Relaxed surfaces of TiCuGe (I4/mmm)

Miller indices refer to the conventional cell with roughly a = 3.6 Å, c = 13.1 Å. A slab's termination, or an adsorbate's site, needn't be the most stable one. Unless it was free, the lattice is the bulk crystal's, which may come from another functional.

A (112) slab (8 Cu, 8 Ge and 8 Ti atoms), relaxed in RPBE:
24
Lattice="5.2227 0 0 0 7.1729 0 0 0 23.1264" pbc="T T F"
Ge 0 0.72 7.23
Ti 2.611 1.15 7.798
Cu 1.257 5.798 7.964
Cu 3.966 5.798 7.964
Ge 2.611 3.698 8.156
Ti 0 3.039 8.402
Ti 0 0.246 9.931
Ge 2.611 6.901 9.895
Cu 1.315 4.755 10.319
Cu 3.907 4.755 10.319
Ti 2.611 2.242 10.653
Ge 0 2.656 10.959
Ge 0 5.986 12.167
Ti 2.611 6.4 12.473
Cu 1.315 3.887 12.808
Cu 3.907 3.887 12.808
Ti 0 1.223 13.195
Ge 2.611 1.741 13.231
Ti 0 5.602 14.725
Ge 2.611 4.944 14.97
Cu 1.257 2.844 15.162
Cu 3.966 2.844 15.162
Ti 2.611 0.319 15.329
Ge 0 0.749 15.896

A (112) slab with H added as an adsorbate (16 Cu, 16 Ge, 1 H and 16 Ti atoms), relaxed in RPBE with the first 24 atoms held:
49
Lattice="5.2227 7.1729 0 -5.2227 7.1729 0 0 0 23.1264" pbc="T T F"
Ge 0 0.72 5.98
Ge 0 7.893 5.98
Ti -2.611 8.323 6.548
Ti 2.611 8.323 6.548
Cu -3.966 5.798 6.714
Cu -1.257 5.798 6.714
Cu 1.257 5.798 6.714
Cu 3.966 5.798 6.714
Ge -2.611 3.698 6.906
Ge 2.611 3.698 6.906
Ti 0 3.039 7.152
Ti 0 10.212 7.152
Ge -2.611 6.901 8.645
Ge 2.611 6.901 8.645
Ti 0 0.246 8.681
Ti 0 7.419 8.681
Cu -1.315 4.755 9.069
Cu 1.315 4.755 9.069
Cu -1.315 11.928 9.069
Cu 1.315 11.928 9.069
Ti -2.611 9.415 9.403
Ti 2.611 9.415 9.403
Ge 0 2.656 9.709
Ge 0 9.829 9.709
Ge 0.006 5.981 10.917
Ge -0.006 13.154 10.917
Ti -2.611 6.398 11.212
Ti 2.611 6.411 11.207
Cu -1.326 3.896 11.535
Cu 1.326 11.069 11.535
Cu 1.306 3.865 11.612
Cu -1.306 11.038 11.612
Ti 0.01 1.224 11.953
Ti -0.01 8.397 11.953
Ge -2.611 8.901 11.967
Ge 2.611 8.929 11.985
Ti -0.006 5.605 13.47
Ti 0.006 12.778 13.47
Ge -2.611 4.959 13.707
Ge 2.611 4.983 13.664
Cu -1.228 2.868 13.899
Cu 1.228 10.041 13.899
Cu 1.302 2.832 14.047
Cu -1.302 10.005 14.047
Ti -2.611 7.545 14.107
Ti 2.611 7.507 14.072
Ge -0.036 0.738 14.625
Ge 0.036 7.911 14.625
H -2.611 9.326 14.988

A (112) slab with H added as an adsorbate (16 Cu, 16 Ge, 1 H and 16 Ti atoms), relaxed in RPBE with the first 24 atoms held:
49
Lattice="5.2227 7.1729 0 -5.2227 7.1729 0 0 0 23.1264" pbc="T T F"
Ge 0 0.72 5.98
Ge 0 7.893 5.98
Ti -2.611 8.323 6.548
Ti 2.611 8.323 6.548
Cu -3.966 5.798 6.714
Cu -1.257 5.798 6.714
Cu 1.257 5.798 6.714
Cu 3.966 5.798 6.714
Ge -2.611 3.698 6.906
Ge 2.611 3.698 6.906
Ti 0 3.039 7.152
Ti 0 10.212 7.152
Ge -2.611 6.901 8.645
Ge 2.611 6.901 8.645
Ti 0 0.246 8.681
Ti 0 7.419 8.681
Cu -1.315 4.755 9.069
Cu 1.315 4.755 9.069
Cu -1.315 11.928 9.069
Cu 1.315 11.928 9.069
Ti -2.611 9.415 9.403
Ti 2.611 9.415 9.403
Ge 0 2.656 9.709
Ge 0 9.829 9.709
Ge 0 5.984 10.899
Ge 0 13.151 10.937
Ti -2.608 6.413 11.223
Ti 2.608 6.413 11.223
Cu -1.309 3.886 11.547
Cu 1.309 3.886 11.547
Cu -1.324 11.059 11.552
Cu 1.324 11.059 11.552
Ti 0 8.374 11.932
Ti 0 1.223 11.953
Ge -2.596 8.935 11.997
Ge 2.596 8.935 11.997
Ti 0 5.594 13.443
Ti 0 12.716 13.52
Ge -2.576 4.951 13.689
Ge 2.576 4.951 13.689
Cu -1.262 2.84 13.918
Cu 1.262 2.84 13.918
Cu -1.259 10.045 14.01
Cu 1.259 10.045 14.01
Ti -2.598 7.499 14.075
Ti 2.598 7.499 14.075
Ge 0 0.74 14.631
H 0 11.085 14.605
Ge 0 7.886 14.652

A (112) slab with H added as an adsorbate (16 Cu, 16 Ge, 1 H and 16 Ti atoms), relaxed in RPBE with the first 24 atoms held:
49
Lattice="5.2227 7.1729 0 -5.2227 7.1729 0 0 0 23.1264" pbc="T T F"
Ge 0 0.72 5.98
Ge 0 7.893 5.98
Ti -2.611 8.323 6.548
Ti 2.611 8.323 6.548
Cu -3.966 5.798 6.714
Cu -1.257 5.798 6.714
Cu 1.257 5.798 6.714
Cu 3.966 5.798 6.714
Ge -2.611 3.698 6.906
Ge 2.611 3.698 6.906
Ti 0 3.039 7.152
Ti 0 10.212 7.152
Ge -2.611 6.901 8.645
Ge 2.611 6.901 8.645
Ti 0 0.246 8.681
Ti 0 7.419 8.681
Cu -1.315 4.755 9.069
Cu 1.315 4.755 9.069
Cu -1.315 11.928 9.069
Cu 1.315 11.928 9.069
Ti -2.611 9.415 9.403
Ti 2.611 9.415 9.403
Ge 0 2.656 9.709
Ge 0 9.829 9.709
Ge 0 5.989 10.909
Ge 0 13.173 10.919
Ti -2.613 6.408 11.23
Ti 2.613 6.408 11.23
Cu -1.326 3.902 11.536
Cu 1.326 3.902 11.536
Cu -1.313 11.065 11.551
Cu 1.313 11.065 11.551
Ti 0 8.393 11.942
Ti 0 1.243 11.989
Ge -2.608 8.924 11.977
Ge 2.608 8.924 11.977
Ti 0 5.606 13.465
Ti 0 12.753 13.467
Ge -2.613 4.944 13.725
Ge 2.613 4.944 13.725
Cu -1.256 2.853 13.873
Cu 1.256 2.853 13.873
Cu -1.25 10.028 13.904
Cu 1.25 10.028 13.904
Ti -2.557 7.484 14.057
Ti 2.557 7.484 14.057
Ge 0 0.732 14.733
Ge 0 7.928 14.661
H 0 1.067 16.264

A (112) slab with N added as an adsorbate (16 Cu, 16 Ge, 1 N and 16 Ti atoms), relaxed in RPBE with the first 24 atoms held:
49
Lattice="5.2227 7.1729 0 -5.2227 7.1729 0 0 0 23.1264" pbc="T T F"
Ge 0 0.72 5.98
Ge 0 7.893 5.98
Ti -2.611 8.323 6.548
Ti 2.611 8.323 6.548
Cu -3.966 5.798 6.714
Cu -1.257 5.798 6.714
Cu 1.257 5.798 6.714
Cu 3.966 5.798 6.714
Ge -2.611 3.698 6.906
Ge 2.611 3.698 6.906
Ti 0 3.039 7.152
Ti 0 10.212 7.152
Ge -2.611 6.901 8.645
Ge 2.611 6.901 8.645
Ti 0 0.246 8.681
Ti 0 7.419 8.681
Cu -1.315 4.755 9.069
Cu 1.315 4.755 9.069
Cu -1.315 11.928 9.069
Cu 1.315 11.928 9.069
Ti -2.611 9.415 9.403
Ti 2.611 9.415 9.403
Ge 0 2.656 9.709
Ge 0 9.829 9.709
Ge 0.018 5.977 10.949
Ge 0.007 13.16 10.915
Ti -2.59 6.396 11.209
Ti 2.624 6.394 11.211
Cu 1.311 11.047 11.489
Cu -1.303 3.88 11.55
Cu 1.319 3.871 11.562
Cu -1.331 11.052 11.551
Ti 0.001 1.223 11.946
Ti 0 8.384 11.928
Ge -2.611 8.89 12.01
Ge 2.608 8.901 11.993
Ge -2.675 4.88 13.549
Ti -0.021 12.757 13.463
Ti -0.048 5.653 13.616
Ge 2.611 4.918 13.681
Cu -1.255 2.838 13.925
Cu 1.263 2.835 13.944
Cu -1.256 9.978 13.914
Cu 1.249 10.07 13.866
Ti 2.676 7.465 14.087
Ti -2.516 7.462 14.19
Ge 0.022 0.738 14.657
Ge 0.174 8.079 14.792
N -1.083 6.516 14.991

A (112) slab with N added as an adsorbate (16 Cu, 16 Ge, 1 N and 16 Ti atoms), relaxed in RPBE with the first 24 atoms held:
49
Lattice="5.2227 7.1729 0 -5.2227 7.1729 0 0 0 23.1264" pbc="T T F"
Ge 0 0.72 5.98
Ge 0 7.893 5.98
Ti -2.611 8.323 6.548
Ti 2.611 8.323 6.548
Cu -3.966 5.798 6.714
Cu -1.257 5.798 6.714
Cu 1.257 5.798 6.714
Cu 3.966 5.798 6.714
Ge -2.611 3.698 6.906
Ge 2.611 3.698 6.906
Ti 0 3.039 7.152
Ti 0 10.212 7.152
Ge -2.611 6.901 8.645
Ge 2.611 6.901 8.645
Ti 0 0.246 8.681
Ti 0 7.419 8.681
Cu -1.315 4.755 9.069
Cu 1.315 4.755 9.069
Cu -1.315 11.928 9.069
Cu 1.315 11.928 9.069
Ti -2.611 9.415 9.403
Ti 2.611 9.415 9.403
Ge 0 2.656 9.709
Ge 0 9.829 9.709
Ge -0.001 5.987 10.93
Ge 0.004 13.158 10.905
Ti -2.613 6.411 11.219
Ti 2.619 6.401 11.202
Cu 1.341 3.9 11.53
Cu 1.341 11.054 11.533
Cu -1.292 3.862 11.615
Cu -1.302 11.054 11.554
Ti 0.008 1.217 11.917
Ti 0.01 8.399 11.948
Ge -2.603 8.919 11.985
Ge 2.631 8.894 12.004
Ti -0.002 12.728 13.435
Ti -0.019 5.605 13.483
Ge -2.63 4.986 13.681
Ge 2.618 4.967 13.687
Cu 1.271 2.852 13.891
Cu -1.268 10.04 13.931
Cu 1.214 10.066 13.884
Cu -1.295 2.907 14.031
Ti -2.54 7.518 14.1
Ti 2.672 7.588 14.266
Ge -0.007 7.939 14.654
Ge 0.173 0.708 14.754
N 3.732 8.603 15.362
